Relaxed surfaces of GdNiGa3Ge (I4/mmm)

Miller indices refer to the conventional cell with roughly a = 4.2 Å, c = 23.0 Å. A slab's termination, or an adsorbate's site, needn't be the most stable one. Unless it was free, the lattice is the bulk crystal's, which may come from another functional.

A (116) slab (18 Ga, 6 Gd, 6 Ge and 6 Ni atoms), relaxed in RPBE:
36
Lattice="5.9558 0 0 0 15.1856 0 0 0 20.9278" pbc="T T F"
Ga 1.54 10.115 7.75
Ga 4.416 10.115 7.75
Gd 2.978 12.889 7.928
Ga 0 13.646 7.971
Gd 2.978 3.385 8.139
Ge 1.709 0.523 8.173
Ge 4.247 0.523 8.173
Ga 0 4.032 8.23
Ga 1.457 6.246 8.229
Ga 4.499 6.246 8.229
Ni 2.978 8.105 8.207
Ni 0 8.312 8.374
Ga 2.978 10.88 10.148
Ga 1.536 8.453 10.274
Ga 4.42 8.453 10.274
Gd 0 11.273 10.419
Gd 0 1.587 10.515
Ni 0 6.43 10.467
Ni 2.978 6.43 10.467
Ge 1.589 14.023 10.468
Ge 4.367 14.023 10.468
Ga 1.536 4.406 10.66
Ga 4.42 4.406 10.66
Ga 2.978 1.978 10.785
Ni 0 4.547 12.56
Ni 2.978 4.754 12.726
Ga 1.457 6.613 12.704
Ga 4.499 6.613 12.704
Ga 0 8.827 12.704
Gd 2.978 9.474 12.795
Ge 1.708 12.339 12.759
Ge 4.247 12.339 12.759
Ga 0 14.402 12.967
Gd 2.978 15.158 13.005
Ga 1.54 2.745 13.184
Ga 4.416 2.745 13.184

A (116) slab with N added as an adsorbate (18 Ga, 6 Gd, 6 Ge, 1 N and 6 Ni atoms, net moment 0.1 μB), relaxed in RPBE with the first 20 atoms held:
37
Lattice="5.9558 0 0 0 15.1856 0 0 0 20.9278" pbc="T T F"
Ga 1.54 10.115 6.5
Ga 4.416 10.115 6.5
Gd 2.978 12.889 6.678
Ga 0 13.646 6.721
Ge 1.709 0.523 6.923
Ge 4.247 0.523 6.923
Gd 2.978 3.385 6.889
Ga 0 4.032 6.98
Ga 1.457 6.246 6.979
Ga 4.499 6.246 6.979
Ni 2.978 8.105 6.957
Ni 0 8.312 7.124
Ga 2.978 10.88 8.898
Ga 1.536 8.453 9.024
Ga 4.42 8.453 9.024
Ni 0 6.43 9.217
Ni 2.978 6.43 9.217
Gd 0 11.273 9.169
Ge 1.589 14.023 9.218
Ge 4.367 14.023 9.218
Gd 5.955 1.598 9.26
Ga 1.525 4.379 9.411
Ga 4.429 4.378 9.406
Ga 2.979 1.823 9.455
Ni 5.95 4.541 11.359
Ni 2.981 4.957 11.403
Ga 1.4 6.704 11.427
Ga 4.555 6.708 11.431
Ga 0 8.945 11.448
Gd 2.977 9.52 11.54
Ge 4.247 12.35 11.525
Ge 1.706 12.355 11.518
Ga 5.951 14.366 11.697
Gd 2.974 0.054 11.893
Ga 1.583 3.118 12.32
Ga 4.366 3.111 12.317
N 2.972 1.958 12.977

A (116) slab with N added as an adsorbate (18 Ga, 6 Gd, 6 Ge, 1 N and 6 Ni atoms, net moment 0.1 μB), relaxed in RPBE with the first 20 atoms held:
37
Lattice="5.9558 0 0 0 15.1856 0 0 0 20.9278" pbc="T T F"
Ga 1.54 10.115 6.5
Ga 4.416 10.115 6.5
Gd 2.978 12.889 6.678
Ga 0 13.646 6.721
Ge 1.709 0.523 6.923
Ge 4.247 0.523 6.923
Gd 2.978 3.385 6.889
Ga 0 4.032 6.98
Ga 1.457 6.246 6.979
Ga 4.499 6.246 6.979
Ni 2.978 8.105 6.957
Ni 0 8.312 7.124
Ga 2.978 10.88 8.898
Ga 1.536 8.453 9.024
Ga 4.42 8.453 9.024
Ni 0 6.43 9.217
Ni 2.978 6.43 9.217
Gd 0 11.273 9.169
Ge 1.589 14.023 9.218
Ge 4.367 14.023 9.218
Ga 3.158 1.64 9.297
Ga 1.529 4.376 9.398
Ga 4.404 4.391 9.369
Gd 0.165 1.533 9.543
Ni 5.878 4.651 11.267
Ge 4.044 12.289 11.27
Ga 1.386 6.738 11.404
Ga 4.431 6.68 11.44
Ni 2.859 4.844 11.487
Ga 5.863 8.932 11.478
Gd 2.88 9.518 11.566
Ge 1.467 12.537 11.589
N 1.034 1.126 11.827
Ga 4.267 2.883 11.84
Gd 2.915 15.171 11.797
Ga 1.405 3.007 12.145
Ga 5.839 14.826 12.474

A (116) slab with N added as an adsorbate (18 Ga, 6 Gd, 6 Ge, 1 N and 6 Ni atoms, net moment 0.1 μB), relaxed in RPBE with the first 20 atoms held:
37
Lattice="5.9558 0 0 0 15.1856 0 0 0 20.9278" pbc="T T F"
Ga 1.54 10.115 6.5
Ga 4.416 10.115 6.5
Gd 2.978 12.889 6.678
Ga 0 13.646 6.721
Ge 1.709 0.523 6.923
Ge 4.247 0.523 6.923
Gd 2.978 3.385 6.889
Ga 0 4.032 6.98
Ga 1.457 6.246 6.979
Ga 4.499 6.246 6.979
Ni 2.978 8.105 6.957
Ni 0 8.312 7.124
Ga 2.978 10.88 8.898
Ga 1.536 8.453 9.024
Ga 4.42 8.453 9.024
Ni 0 6.43 9.217
Ni 2.978 6.43 9.217
Gd 0 11.273 9.169
Ge 1.589 14.023 9.218
Ge 4.367 14.023 9.218
Gd 0.012 1.625 9.148
Ga 2.991 1.695 9.414
Ga 1.558 4.37 9.367
Ga 4.426 4.413 9.37
Ni 0.049 4.587 11.245
Ge 3.957 12.235 11.225
Ga 4.484 6.608 11.43
Ga 1.443 6.676 11.409
Ni 2.918 4.765 11.469
Ga 5.902 8.868 11.463
Gd 2.92 9.472 11.568
Ge 1.377 12.662 11.576
Ga 4.419 2.819 11.713
Gd 3.036 15.148 11.93
Ga 1.51 2.973 12.279
Ga 5.861 0.239 12.879
N 1.529 1.192 12.929

A (116) slab (18 Ga, 6 Gd, 6 Ge and 6 Ni atoms, net moment 0.1 μB), relaxed in RPBE with the first 20 atoms held:
36
Lattice="5.9558 0 0 0 15.1856 0 0 0 20.9278" pbc="T T F"
Ga 1.54 10.115 6.5
Ga 4.416 10.115 6.5
Gd 2.978 12.889 6.678
Ga 0 13.646 6.721
Ge 1.709 0.523 6.923
Ge 4.247 0.523 6.923
Gd 2.978 3.385 6.889
Ga 0 4.032 6.98
Ga 1.457 6.246 6.979
Ga 4.499 6.246 6.979
Ni 2.978 8.105 6.957
Ni 0 8.312 7.124
Ga 2.978 10.88 8.898
Ga 1.536 8.453 9.024
Ga 4.42 8.453 9.024
Ni 0 6.43 9.217
Ni 2.978 6.43 9.217
Gd 0 11.273 9.169
Ge 1.589 14.023 9.218
Ge 4.367 14.023 9.218
Gd 5.955 1.635 9.093
Ga 1.526 4.401 9.396
Ga 4.427 4.402 9.395
Ga 2.976 1.939 9.541
Ni 5.953 4.545 11.299
Ga 1.488 6.597 11.421
Ga 4.459 6.597 11.417
Ge 4.235 12.381 11.397
Ni 2.974 4.672 11.467
Ga 5.947 8.794 11.489
Ge 1.622 12.447 11.472
Gd 2.967 9.521 11.559
Gd 2.98 15.124 11.795
Ga 1.507 2.713 11.965
Ga 4.444 2.716 11.959
Ga 0.006 0.443 12.314
